Relaxed structures: I4/m Nb5Te4(110) on I4/mmm SrGa4(103)

3 cells of Nb5Te4(110) on 2 of SrGa4(103), with [1-1-3] along [3-1-1]; the film is strained by −2.7% and −4.9% in the plane and +3.2% along its normal. The learned potential PET-MAD placed the film on the substrate, for up to three pairs of terminations. DFT then relaxed up to 6 Å on each side of the interface, with the rest of the substrate held and the rest of the film rigid, and the same atoms of each slab alone.

The interface (40 Ga, 30 Nb, 10 Sr and 24 Te atoms), relaxed in r2SCAN+rVV10:
104
Lattice="2.2026 8.484 0 -8.8104 0 0 0 0 40.96" pbc="T T F"
Ga -6.603 0.809 6.719
Ga -2.198 0.809 6.719
Ga -4.408 6.756 6.861
Ga -0.003 6.756 6.861
Sr -4.404 3.232 7.347
Sr 0.001 3.232 7.347
Ga -6.607 5.765 7.744
Ga -2.202 5.765 7.744
Ga -6.604 8.368 8.111
Ga -2.199 8.368 8.111
Ga -6.609 1.47 9.399
Ga -2.204 1.47 9.399
Ga -6.607 4.132 9.728
Ga -2.201 4.132 9.728
Sr -4.406 6.674 10.239
Sr 0 6.674 10.239
Ga -4.408 0.705 10.624
Ga -0.003 0.705 10.624
Ga -4.406 3.269 10.865
Ga -0.001 3.269 10.865
Ga -6.608 5.006 12.253
Ga -2.203 5.006 12.253
Ga -6.608 7.607 12.535
Ga -2.203 7.607 12.535
Sr -6.608 1.622 12.944
Sr -2.203 1.622 12.944
Ga -4.405 4.121 13.352
Ga 0 4.121 13.352
Ga -4.405 6.722 13.635
Ga 0 6.722 13.635
Ga -6.594 8.447 15.043
Ga -2.163 8.42 15.031
Ga -4.469 2.535 15.267
Ga -0.042 2.564 15.339
Sr -6.599 5.122 15.658
Sr -2.186 5.074 15.713
Ga -4.391 7.614 16.143
Ga 0.016 7.545 16.216
Ga -2.254 1.693 16.41
Ga -6.628 1.757 16.515
Ga -4.355 3.44 17.681
Ga 0.363 3.399 17.918
Ga -4.397 6.022 18.044
Ga 0.012 6.074 18.318
Sr -4.368 0.011 18.445
Sr 0.027 0.108 18.476
Ga -1.945 2.846 18.732
Ga -6.562 5.017 18.978
Ga -6.244 2.386 19.184
Ga -2.308 5.339 19.297
Te -2.413 1.089 20.984
Te -4.337 4.078 21.211
Te -6.59 6.824 21.246
Nb -0.53 6.784 21.361
Nb -7.098 4.062 21.543
Nb -5.139 1.477 21.629
Te -3.213 7.217 21.989
Te -7.785 1.468 22.117
Te -1.03 4.231 22.058
Nb -0.935 0.028 23.313
Nb -3.009 2.785 23.313
Nb -5.136 5.687 23.344
Nb -3.64 0.088 23.836
Nb 0.806 5.753 23.799
Nb -5.827 2.965 23.871
Nb -6.396 0.224 24.28
Nb 0.185 3.048 24.331
Nb -1.979 5.848 24.261
Te -1.747 1.556 25.519
Te -3.916 4.389 25.514
Te -6.156 7.231 25.469
Nb -4.385 1.779 26.21
Nb -6.588 4.607 26.21
Nb 0.02 7.435 26.21
Te -7.166 1.887 26.447
Te -0.558 4.715 26.447
Te -2.761 7.543 26.447
Te -3.366 2.532 28.692
Te -5.568 5.36 28.692
Te 1.04 8.188 28.692
Nb -6.142 2.638 28.928
Nb 0.466 5.466 28.928
Nb -1.736 8.294 28.928
Te -6.581 0.034 29.677
Te 0.027 2.862 29.677
Te -2.176 5.69 29.677
Nb -1.92 1.38 30.871
Nb -4.123 4.208 30.871
Nb -6.326 7.036 30.871
Nb -4.685 1.5 31.185
Nb -6.888 4.328 31.185
Nb -0.28 7.156 31.185
Nb -7.496 1.594 31.967
Nb -0.888 4.422 31.967
Nb -3.091 7.25 31.967
Te -0.725 0.042 33.12
Te -2.928 2.87 33.12
Te -5.13 5.698 33.12
Nb -3.503 0.156 33.372
Nb -5.706 2.984 33.372
Nb 0.902 5.812 33.372
Te -6.146 0.375 34.316
Te 0.462 3.203 34.316
Te -1.741 6.031 34.316

The strained slab of I4/m Nb5Te4(110) alone (30 Nb and 24 Te atoms), relaxed in r2SCAN+rVV10:
54
Lattice="2.2026 8.484 0 -8.8104 0 0 0 0 26.88" pbc="T T F"
Te -2.228 1.22 6.684
Te -4.422 4.048 6.683
Te -6.637 6.866 6.689
Nb -4.85 1.458 7.639
Nb -7.04 4.269 7.638
Nb -0.444 7.117 7.638
Te -7.662 1.533 7.919
Te -1.046 4.37 7.913
Te -3.255 7.196 7.917
Nb -3.094 2.816 9.052
Nb -5.292 5.632 9.055
Nb 1.306 8.463 9.052
Nb -3.685 0.087 9.807
Nb -5.884 2.912 9.805
Nb 0.725 5.74 9.803
Nb -6.457 0.201 10.156
Nb 0.151 3.033 10.155
Nb -2.054 5.859 10.151
Te -1.796 1.549 11.331
Te -3.997 4.377 11.336
Te -6.201 7.204 11.332
Nb -4.417 1.785 12.109
Nb -6.62 4.613 12.109
Nb -0.012 7.441 12.109
Te -7.198 1.893 12.345
Te -0.591 4.721 12.345
Te -2.793 7.55 12.345
Te -3.398 2.539 14.591
Te -5.6 5.367 14.591
Te 1.007 8.195 14.591
Nb -6.174 2.645 14.826
Nb 0.434 5.473 14.826
Nb -1.769 8.301 14.826
Te -6.613 0.041 15.575
Te -0.005 2.869 15.575
Te -2.208 5.697 15.575
Nb -1.953 1.387 16.769
Nb -4.155 4.215 16.769
Nb -6.358 7.043 16.769
Nb -4.718 1.507 17.083
Nb -6.92 4.335 17.083
Nb -0.312 7.163 17.083
Nb -7.529 1.601 17.865
Nb -0.921 4.429 17.865
Nb -3.123 7.257 17.865
Te -0.757 0.048 19.019
Te -2.96 2.877 19.019
Te -5.162 5.705 19.019
Nb -3.536 0.163 19.27
Nb -5.738 2.991 19.27
Nb 0.87 5.819 19.27
Te -6.178 0.382 20.214
Te 0.429 3.21 20.214
Te -1.773 6.038 20.214
